Relaxed structures: I-42d CdGeAs2(100) on Fdd2 Sr3As4(110)

1 cell of CdGeAs2(100) on 1 of Sr3As4(110), with [010] along [001]; the film is strained by +3.2% and +0.4% in the plane and −2.0% along its normal. The learned potential PET-MAD placed the film on the substrate, for up to three pairs of terminations. DFT then relaxed up to 6 Å on each side of the interface, with the rest of the substrate held and the rest of the film rigid, and the same atoms of each slab alone.

The interface (64 As, 16 Cd, 16 Ge and 24 Sr atoms), relaxed in r2SCAN+rVV10:
120
Lattice="5.9836 0 0 0 11.6323 0 0 0 60.48" pbc="T T F"
As 0.093 8.869 7.12
Sr 1.339 6.184 7.974
Sr 5.905 0.095 8.097
As 5.949 3.261 8.683
As 4.441 5.221 8.806
As 1.701 9.26 8.907
Sr 4.559 8.394 9.816
Sr 2.992 2.768 9.988
As 4.307 0.033 10.667
As 0.033 1.852 10.817
As 1.556 7.593 10.829
Sr 5.825 4.958 11.714
Sr 1.34 10.704 11.786
As 5.874 7.98 12.626
As 2.882 4.154 12.767
Sr 4.337 1.411 13.62
Sr 2.841 7.187 13.669
As 3.006 10.291 14.545
As 1.387 0.531 14.59
As 4.502 4.54 14.599
Sr 1.504 3.69 15.555
Sr 0.008 9.506 15.555
As 4.502 2.841 16.511
As 1.387 6.849 16.521
As 3.006 8.722 16.565
Sr 2.841 0.194 17.442
Sr 4.337 5.969 17.491
As 2.882 3.227 18.344
As 5.874 11.033 18.485
Sr 1.345 8.29 19.338
Sr 5.833 2.433 19.387
As 0.014 5.538 20.264
As 4.378 7.41 20.308
As 1.51 11.419 20.318
Sr 3 4.753 21.273
Sr 4.495 10.569 21.273
As 4.378 2.096 22.239
As 1.51 9.72 22.229
As 0.014 3.969 22.283
Sr 1.345 1.216 23.209
Sr 5.833 7.073 23.16
As 5.874 10.106 24.062
As 2.905 6.262 24.182
Sr 2.906 9.29 25.006
Sr 4.334 3.531 25.073
As 1.374 2.665 26.028
As 2.944 0.818 26.123
As 4.486 6.589 26.085
Sr 1.49 5.803 26.931
Sr 5.966 0.017 27.024
As 1.294 8.917 27.625
As 4.554 4.892 27.996
As 2.99 10.545 28.022
Sr 2.891 2.268 28.922
Sr 4.6 8.036 29.036
As 2.756 5.437 29.65
As 5.829 1.845 29.751
As 3.165 10.527 30.493
Cd 1.175 3.589 31.316
Ge 1.012 9.324 31.272
Ge 4.673 0.678 31.515
Cd 3.886 6.118 31.874
As 3.102 2.209 32.746
As 2.577 8.114 32.907
As -0.001 10.867 32.928
As 5.902 5.06 33.093
Cd 1.486 0.84 34.362
Ge 4.34 3.603 34.358
Ge 1.396 6.58 34.391
Cd 4.352 9.436 34.377
As 2.857 5.078 35.679
As 5.675 2.171 35.833
As 0.036 7.988 35.837
As 2.861 10.897 35.991
Ge 4.353 0.714 37.296
Cd 1.361 3.613 37.292
Cd 4.353 6.539 37.295
Ge 1.363 9.448 37.291
As 5.849 10.894 38.599
As 3.028 2.172 38.757
As 2.683 7.987 38.753
As 5.853 5.081 38.911
Cd 1.361 0.723 40.215
Ge 4.355 3.631 40.211
Ge 1.361 6.53 40.216
Cd 4.353 9.43 40.212
As 2.857 5.078 41.519
As 5.675 2.171 41.673
As 0.036 7.988 41.677
As 2.861 10.897 41.831
Ge 4.353 0.714 43.136
Cd 1.361 3.613 43.132
Cd 4.353 6.539 43.135
Ge 1.363 9.448 43.131
As 5.849 10.894 44.439
As 3.028 2.172 44.597
As 2.683 7.987 44.593
As 5.853 5.081 44.751
Cd 1.361 0.723 46.055
Ge 4.355 3.631 46.051
Ge 1.361 6.53 46.056
Cd 4.353 9.43 46.052
As 2.857 5.078 47.359
As 5.675 2.171 47.513
As 0.036 7.988 47.517
As 2.861 10.897 47.671
Cd 1.536 3.465 48.86
Ge 4.306 0.695 49.025
Cd 4.237 6.657 48.996
Ge 1.355 9.489 48.991
As 0.032 5.085 50.178
As 5.864 10.948 50.394
As 3.147 2.234 50.555
As 2.552 8.068 50.558
Cd 0.754 1.635 51.538
Ge 4.882 3.607 51.742
Cd 4.777 8.876 51.674
Ge 1.389 6.265 51.817
As 3.619 5.289 53.158
As 5.444 6.963 53.36

The strained slab of I-42d CdGeAs2(100) alone (32 As, 16 Cd and 16 Ge atoms), relaxed in r2SCAN+rVV10:
64
Lattice="5.9836 0 0 0 11.6323 0 0 0 38.4" pbc="T T F"
As 0.256 1.125 7.52
As 2.117 11.096 7.737
Ge 4.333 0.438 9.072
Ge 0.864 9.381 9.147
Cd 0.951 3.026 9.19
Cd 4.982 7.418 9.293
As 3.159 2.209 10.345
As 2.576 7.975 10.306
As 5.843 5.094 10.471
As 5.68 10.845 10.691
Cd 1.469 0.787 11.866
Ge 4.369 3.651 11.883
Ge 1.404 6.471 11.863
Cd 4.156 9.22 11.999
As 2.862 5.048 13.201
As 5.68 2.141 13.355
As 0.041 7.959 13.36
As 2.866 10.867 13.513
Ge 4.359 0.684 14.818
Cd 1.367 3.584 14.814
Cd 4.358 6.509 14.817
Ge 1.368 9.418 14.813
As 5.854 10.864 16.121
As 3.033 2.143 16.279
As 2.688 7.957 16.275
As 5.858 5.051 16.433
Cd 1.366 0.693 17.737
Ge 4.36 3.602 17.733
Ge 1.367 6.5 17.738
Cd 4.359 9.4 17.734
As 2.862 5.048 19.041
As 5.68 2.141 19.195
As 0.041 7.959 19.199
As 2.866 10.867 19.353
Ge 4.359 0.684 20.658
Cd 1.367 3.584 20.654
Cd 4.358 6.509 20.657
Ge 1.368 9.418 20.653
As 5.854 10.864 21.961
As 3.033 2.143 22.119
As 2.688 7.957 22.115
As 5.858 5.051 22.273
Cd 1.366 0.693 23.577
Ge 4.36 3.602 23.573
Ge 1.367 6.5 23.578
Cd 4.359 9.4 23.574
As 2.862 5.048 24.881
As 5.68 2.141 25.035
As 0.041 7.959 25.039
As 2.866 10.867 25.193
Cd 1.541 3.435 26.382
Ge 4.312 0.665 26.547
Cd 4.242 6.628 26.518
Ge 1.36 9.46 26.513
As 0.038 5.055 27.7
As 5.87 10.918 27.916
As 3.153 2.204 28.077
As 2.558 8.038 28.08
Cd 0.759 1.605 29.06
Cd 4.783 8.847 29.196
Ge 4.888 3.577 29.264
Ge 1.394 6.235 29.339
As 3.625 5.259 30.68
As 5.45 6.933 30.882

The interface (64 As, 16 Cd, 16 Ge and 24 Sr atoms), relaxed in r2SCAN+rVV10:
120
Lattice="5.9836 0 0 0 11.6323 0 0 0 60.48" pbc="T T F"
As 0.093 8.869 7.693
Sr 1.339 6.184 8.546
Sr 5.905 0.095 8.669
As 5.949 3.261 9.256
As 4.441 5.221 9.379
As 1.701 9.26 9.479
Sr 4.559 8.394 10.388
Sr 2.992 2.768 10.561
As 4.307 0.033 11.24
As 0.033 1.852 11.389
As 1.556 7.593 11.402
Sr 5.825 4.958 12.287
Sr 1.34 10.704 12.358
As 5.874 7.98 13.199
As 2.882 4.154 13.339
Sr 4.337 1.411 14.192
Sr 2.841 7.187 14.241
As 3.006 10.291 15.118
As 1.387 0.531 15.163
As 4.502 4.54 15.172
Sr 1.504 3.69 16.128
Sr 0.008 9.506 16.128
As 4.502 2.841 17.084
As 1.387 6.849 17.093
As 3.006 8.722 17.138
Sr 2.841 0.194 18.015
Sr 4.337 5.969 18.064
As 2.882 3.227 18.917
As 5.874 11.033 19.057
Sr 1.345 8.29 19.91
Sr 5.833 2.433 19.96
As 0.014 5.538 20.836
As 4.378 7.41 20.881
As 1.51 11.419 20.89
Sr 3 4.753 21.846
Sr 4.495 10.569 21.846
As 4.378 2.096 22.812
As 1.51 9.72 22.802
As 0.014 3.969 22.856
Sr 5.833 7.073 23.733
Sr 1.345 1.216 23.782
As 5.874 10.106 24.635
As 2.899 6.255 24.751
Sr 4.327 3.548 25.606
Sr 2.821 9.29 25.656
As 2.949 0.695 26.579
As 4.557 6.8 26.553
As 1.354 2.576 26.716
Sr 1.599 5.776 27.497
Sr 5.881 11.553 27.62
As 1.214 8.831 28.349
As 4.67 5.119 28.377
As 2.748 10.864 28.649
Sr 3.238 2.352 29.337
Sr 4.234 8.368 29.671
As 3.249 5.286 30.372
Cd 1.197 7.242 30.735
Ge 5.94 1.302 30.89
As 5.212 10.826 31.703
As 1.748 2.461 31.853
As 5.056 6 31.888
As 2.462 8.823 32.335
Cd 3.559 1.021 33.179
Cd 0.517 4.163 33.415
Ge 0.61 9.909 33.482
Ge 3.688 7.163 33.577
As 2.326 5.541 34.841
As 5.212 8.487 34.878
As 1.971 11.361 34.895
As 5.05 2.563 34.972
Ge 0.642 1.171 36.349
Ge 3.635 4.07 36.344
Cd 0.641 6.979 36.347
Cd 3.634 9.904 36.344
As 2.137 2.623 37.651
As 4.955 5.531 37.806
As 5.3 11.345 37.81
As 2.141 8.436 37.963
Cd 3.633 1.162 39.267
Cd 0.642 4.088 39.264
Ge 3.634 6.988 39.268
Ge 0.644 9.886 39.264
As 5.129 8.44 40.571
As 2.308 5.529 40.73
As 1.963 11.347 40.726
As 5.133 2.62 40.883
Ge 0.642 1.171 42.188
Ge 3.635 4.07 42.184
Cd 0.641 6.979 42.187
Cd 3.634 9.904 42.184
As 2.137 2.623 43.491
As 4.955 5.531 43.646
As 5.3 11.345 43.65
As 2.141 8.436 43.803
Cd 3.633 1.162 45.107
Cd 0.642 4.088 45.104
Ge 3.634 6.988 45.108
Ge 0.644 9.886 45.103
As 5.129 8.44 46.411
As 2.308 5.529 46.569
As 1.963 11.347 46.565
As 5.133 2.62 46.723
Ge 0.642 1.171 48.028
Ge 3.635 4.07 48.023
Cd 0.641 6.979 48.027
Cd 3.634 9.904 48.024
As 2.15 2.609 49.359
As 4.962 5.52 49.474
As 5.287 11.347 49.496
As 2.136 8.465 49.561
Ge 3.662 7.082 50.863
Ge 0.702 9.903 50.947
Cd 3.525 1.032 51.038
Cd 0.675 4.093 50.981
As 5.414 8.188 52.241
Ge 3.918 4.127 52.441
As 2.292 5.77 52.478
As 1.67 11.447 52.565
As 5.304 2.427 52.728
Cd 3.592 9.857 52.811

The strained slab of I-42d CdGeAs2(100) alone (32 As, 16 Cd and 16 Ge atoms), relaxed in r2SCAN+rVV10:
64
Lattice="5.9836 0 0 0 11.6323 0 0 0 34.56" pbc="T T F"
Cd 0.562 7.07 6.632
As 2.277 2.871 6.683
Ge 0.866 1.187 6.933
As 4.639 5.472 6.894
As 5.254 11.153 6.977
As 2.384 8.728 7.225
Cd 0.514 4.251 8.434
Cd 3.585 1.18 8.494
Ge 3.664 7.006 8.519
Ge 0.641 9.843 8.611
As 5.097 8.45 9.899
As 2.272 5.565 9.973
As 1.934 11.372 10.011
As 5.103 2.666 10.099
Ge 0.606 1.201 11.445
Ge 3.6 4.1 11.44
Cd 0.606 7.008 11.444
Cd 3.598 9.934 11.441
As 2.102 2.653 12.748
As 4.919 5.561 12.902
As 5.264 11.375 12.906
As 2.106 8.466 13.06
Cd 3.597 1.192 14.364
Cd 0.606 4.118 14.361
Ge 3.598 7.017 14.365
Ge 0.608 9.916 14.36
As 5.093 8.469 15.668
As 2.272 5.559 15.826
As 1.928 11.377 15.822
As 5.097 2.65 15.98
Ge 0.606 1.201 17.285
Ge 3.6 4.1 17.28
Cd 0.606 7.008 17.284
Cd 3.598 9.934 17.281
As 2.102 2.653 18.588
As 4.919 5.561 18.742
As 5.264 11.375 18.746
As 2.106 8.466 18.9
Cd 3.597 1.192 20.203
Cd 0.606 4.118 20.201
Ge 3.598 7.017 20.205
Ge 0.608 9.916 20.2
As 5.093 8.469 21.508
As 2.272 5.559 21.666
As 1.928 11.377 21.662
As 5.097 2.65 21.82
Ge 0.606 1.201 23.125
Ge 3.6 4.1 23.12
Cd 0.606 7.008 23.123
Cd 3.598 9.934 23.121
As 2.115 2.639 24.455
As 4.927 5.55 24.57
As 5.251 11.377 24.593
As 2.1 8.494 24.658
Ge 3.626 7.112 25.96
Ge 0.666 9.933 26.044
Cd 3.489 1.062 26.135
Cd 0.64 4.123 26.078
As 5.379 8.217 27.338
Ge 3.882 4.157 27.538
As 2.257 5.799 27.574
As 1.634 11.477 27.662
As 5.268 2.457 27.825
Cd 3.556 9.886 27.907
